Relaxed structures from a DFT study of the etch step *HfF2 + *O + HF(g) + HF(g) → *HfF2-F + *O-H + HF(g) (HF splitting its H-F bond over HfF2 and O, with a second HF as the proton's relay) on fluorinated monoclinic HfO2(001), with 7.6 bridging F per nm²

They can include metastable forms and reference structures, such as a clean host or a free molecule. Learned potentials proposed many of the starting structures, and made any amorphous part.

A slab (F18H2Hf32O56), relaxed in r2SCAN+rVV10 with the first 28 atoms held:
108
Lattice="10.179 0 0 0 10.3684 0 0 0 27.5" pbc="T T F"
F 4.031 1.17 6
F 9.121 1.17 6
F 4.032 6.354 6
F 9.121 6.354 6
O 4.256 3.743 6.235
O 9.346 3.743 6.235
O 4.256 8.927 6.235
O 9.346 8.927 6.235
F 1.398 0.967 6.609
F 6.487 0.967 6.609
F 1.398 6.151 6.609
F 6.488 6.151 6.609
Hf 3.034 4.912 7.149
Hf 8.123 4.912 7.149
Hf 3.034 10.096 7.149
Hf 8.123 10.096 7.149
Hf 0.001 2.387 7.374
Hf 5.09 2.387 7.374
Hf 0 7.572 7.374
Hf 5.09 7.572 7.374
O 1.676 3.53 7.748
O 6.765 3.53 7.748
O 1.676 8.714 7.748
O 6.765 8.714 7.748
O 3.606 1.24 8.466
O 8.695 1.24 8.466
O 3.606 6.424 8.466
O 8.695 6.424 8.466
O 4.036 3.888 8.773
O 9.127 3.889 8.769
O 4.035 9.074 8.774
O 9.129 9.072 8.77
O 0.855 1.598 9.265
O 5.942 1.597 9.262
O 0.852 6.784 9.262
O 5.944 6.779 9.261
Hf 2.46 2.775 9.67
Hf 7.549 2.774 9.661
Hf 2.456 7.962 9.668
Hf 7.55 7.958 9.664
Hf 4.706 0.229 10.114
Hf 9.807 0.221 10.116
Hf 4.706 5.412 10.113
Hf 9.796 5.412 10.11
O 1.273 4.223 10.446
O 6.361 9.405 10.445
O 6.351 4.209 10.455
O 1.277 9.402 10.463
O 3.14 1.326 11.063
O 8.233 1.325 11.053
O 3.139 6.514 11.054
O 8.231 6.51 11.053
O 8.698 3.848 11.338
O 8.712 9.029 11.343
O 3.614 3.847 11.361
O 3.621 9.038 11.358
O 0.401 6.14 11.948
O 5.485 6.14 11.945
O 0.396 0.944 11.96
O 5.487 0.954 11.954
Hf 2.052 4.948 12.288
Hf 7.133 4.942 12.287
Hf 2.067 10.138 12.315
Hf 7.14 10.122 12.283
Hf 9.365 2.393 12.718
Hf 4.296 7.593 12.733
Hf 9.396 7.587 12.732
Hf 4.293 2.388 12.752
O 0.81 3.561 13.099
O 5.896 3.58 13.147
O 0.844 8.741 13.133
O 5.935 8.722 13.105
O 7.784 1.278 13.637
O 2.722 6.477 13.636
O 7.82 6.459 13.631
O 2.708 1.297 13.661
O 8.248 3.924 13.924
O 8.261 9.114 13.92
O 3.135 3.943 13.957
O 3.183 9.137 13.969
O 10.131 1.662 14.635
O 5.091 6.806 14.639
O 5.053 1.664 14.662
O 10.168 6.842 14.662
Hf 1.626 2.762 14.979
Hf 6.753 2.769 15.025
Hf 6.775 7.943 15.002
Hf 1.68 7.966 15.022
Hf 3.738 5.46 15.248
Hf 8.798 0.26 15.258
Hf 8.816 5.446 15.252
Hf 3.728 0.285 15.381
F 5.374 9.317 15.699
F 0.314 4.233 15.766
F 5.354 4.196 15.808
F 0.279 9.412 15.753
O 2.38 1.442 16.187
O 7.587 1.43 16.183
O 2.502 6.593 16.178
O 7.593 6.601 16.177
F 7.832 3.991 16.389
F 2.696 9.163 16.433
F 7.821 9.17 16.385
F 2.776 3.967 16.476
F 4.652 0.732 17.348
H 3.346 3.203 17.609
H 4.275 1.532 17.795
F 3.829 2.751 18.317

A slab (F18H2Hf32O56), relaxed in r2SCAN+rVV10 with the first 28 atoms held:
108
Lattice="10.179 0 0 0 10.3684 0 0 0 27.5" pbc="T T F"
F 4.031 1.17 6
F 9.121 1.17 6
F 4.032 6.354 6
F 9.121 6.354 6
O 4.256 3.743 6.235
O 9.346 3.743 6.235
O 4.256 8.927 6.235
O 9.346 8.927 6.235
F 1.398 0.967 6.609
F 6.487 0.967 6.609
F 1.398 6.151 6.609
F 6.488 6.151 6.609
Hf 3.034 4.912 7.149
Hf 8.123 4.912 7.149
Hf 3.034 10.096 7.149
Hf 8.123 10.096 7.149
Hf 0.001 2.387 7.374
Hf 5.09 2.387 7.374
Hf 0 7.572 7.374
Hf 5.09 7.572 7.374
O 1.676 3.53 7.748
O 6.765 3.53 7.748
O 1.676 8.714 7.748
O 6.765 8.714 7.748
O 3.606 1.24 8.466
O 8.695 1.24 8.466
O 3.606 6.424 8.466
O 8.695 6.424 8.466
O 4.035 3.887 8.771
O 9.128 3.889 8.769
O 4.035 9.074 8.774
O 9.131 9.073 8.767
O 0.856 1.596 9.263
O 5.938 1.603 9.266
O 0.854 6.78 9.26
O 5.942 6.782 9.263
Hf 2.461 2.775 9.667
Hf 7.551 2.772 9.663
Hf 2.456 7.963 9.67
Hf 7.551 7.959 9.66
Hf 4.707 0.228 10.114
Hf 9.807 0.224 10.116
Hf 4.706 5.41 10.112
Hf 9.796 5.411 10.11
O 6.355 4.212 10.449
O 6.371 9.421 10.426
O 1.267 4.214 10.454
O 1.276 9.403 10.463
O 3.135 1.324 11.064
O 8.234 1.323 11.056
O 3.136 6.514 11.067
O 8.231 6.508 11.051
O 3.61 3.841 11.35
O 8.701 3.845 11.344
O 8.715 9.024 11.334
O 3.62 9.036 11.355
O 0.407 6.15 11.939
O 5.478 6.126 11.941
O 5.478 0.944 11.963
O 0.399 0.952 11.959
Hf 2.05 4.944 12.288
Hf 7.13 4.935 12.285
Hf 2.073 10.149 12.311
Hf 7.141 10.125 12.274
Hf 9.376 2.395 12.736
Hf 4.294 7.586 12.733
Hf 9.386 7.582 12.718
Hf 4.281 2.39 12.754
O 0.799 3.588 13.126
O 5.896 3.567 13.136
O 0.834 8.748 13.13
O 5.947 8.692 13.051
O 7.78 1.282 13.639
O 7.83 6.457 13.624
O 2.699 1.297 13.667
O 2.696 6.467 13.676
O 3.157 3.942 13.93
O 8.237 3.923 13.927
O 8.257 9.116 13.904
O 3.178 9.138 13.962
O 5.121 6.778 14.597
O 5.049 1.669 14.685
O 10.14 1.658 14.655
O 0.018 6.798 14.66
Hf 1.633 2.813 15.02
Hf 6.744 2.778 15.027
Hf 6.781 7.939 14.974
Hf 1.648 7.994 14.979
Hf 3.755 5.458 15.246
Hf 8.773 0.277 15.255
Hf 8.804 5.442 15.256
Hf 3.71 0.316 15.385
F 5.357 9.326 15.567
F 0.157 9.338 15.73
F 0.223 4.196 15.811
F 5.334 4.211 15.787
O 2.461 1.546 16.21
O 7.575 1.453 16.193
O 7.608 6.628 16.173
O 2.733 6.82 16.244
F 7.773 4.019 16.391
F 2.634 4.143 16.381
F 7.743 9.203 16.367
F 2.453 9.302 16.362
H 3.512 7.544 17.197
F 4.379 0.051 17.528
H 4.318 9.447 17.712
F 4.189 8.001 17.81

A slab (F18H2Hf32O56), relaxed in r2SCAN+rVV10 with the first 28 atoms held:
108
Lattice="10.179 0 0 0 10.3684 0 0 0 27.5" pbc="T T F"
F 4.031 1.17 6
F 9.121 1.17 6
F 4.032 6.354 6
F 9.121 6.354 6
O 4.256 3.743 6.235
O 9.346 3.743 6.235
O 4.256 8.927 6.235
O 9.346 8.927 6.235
F 1.398 0.967 6.609
F 6.487 0.967 6.609
F 1.398 6.151 6.609
F 6.488 6.151 6.609
Hf 3.034 4.912 7.149
Hf 8.123 4.912 7.149
Hf 3.034 10.096 7.149
Hf 8.123 10.096 7.149
Hf 0.001 2.387 7.374
Hf 5.09 2.387 7.374
Hf 0 7.572 7.374
Hf 5.09 7.572 7.374
O 1.676 3.53 7.748
O 6.765 3.53 7.748
O 1.676 8.714 7.748
O 6.765 8.714 7.748
O 3.606 1.24 8.466
O 8.695 1.24 8.466
O 3.606 6.424 8.466
O 8.695 6.424 8.466
O 4.038 3.889 8.768
O 9.127 3.889 8.769
O 4.034 9.073 8.777
O 9.129 9.073 8.77
O 0.854 1.598 9.264
O 5.941 1.597 9.265
O 0.852 6.784 9.263
O 5.944 6.78 9.261
Hf 2.461 2.775 9.665
Hf 7.549 2.773 9.663
Hf 2.455 7.962 9.672
Hf 7.55 7.959 9.663
Hf 4.706 0.227 10.116
Hf 9.806 0.223 10.116
Hf 4.706 5.412 10.111
Hf 9.795 5.41 10.111
O 1.27 4.219 10.447
O 6.361 9.404 10.446
O 6.354 4.213 10.451
O 1.278 9.405 10.462
O 3.14 1.326 11.057
O 8.233 1.325 11.055
O 3.139 6.513 11.059
O 8.23 6.511 11.053
O 3.616 3.846 11.341
O 8.7 3.849 11.34
O 8.711 9.029 11.341
O 3.619 9.037 11.373
O 0.399 6.139 11.947
O 5.482 6.138 11.947
O 0.397 0.947 11.96
O 5.486 0.949 11.958
Hf 2.052 4.947 12.283
Hf 7.135 4.941 12.286
Hf 2.064 10.141 12.317
Hf 7.141 10.123 12.284
Hf 4.292 2.4 12.736
Hf 9.372 2.396 12.728
Hf 4.298 7.584 12.745
Hf 9.391 7.586 12.726
O 0.81 3.57 13.111
O 5.909 3.566 13.135
O 0.841 8.736 13.126
O 5.93 8.724 13.107
O 2.721 1.306 13.644
O 7.785 1.276 13.64
O 2.706 6.477 13.65
O 7.818 6.46 13.632
O 3.155 3.948 13.914
O 8.246 3.926 13.925
O 8.263 9.112 13.92
O 3.162 9.145 13.997
O 10.126 1.673 14.64
O 5.089 6.8 14.637
O 5.049 1.677 14.676
O 10.169 6.835 14.66
Hf 1.643 2.78 14.995
Hf 6.756 2.772 15.027
Hf 6.773 7.934 14.999
Hf 1.668 7.95 15.013
Hf 8.803 0.264 15.256
Hf 3.725 5.439 15.259
Hf 8.812 5.44 15.255
Hf 3.725 0.315 15.354
F 5.357 9.301 15.696
F 0.286 4.23 15.772
F 5.374 4.22 15.779
F 0.301 9.41 15.757
O 2.336 1.386 16.156
O 7.583 1.424 16.183
O 2.533 6.634 16.2
O 7.596 6.602 16.181
F 2.741 3.97 16.379
F 7.828 3.987 16.394
F 7.816 9.172 16.383
F 2.736 9.146 16.501
F 4.632 0.639 17.41
H 3.603 8.637 17.731
H 4.656 10.172 17.907
F 4.304 8.778 18.366
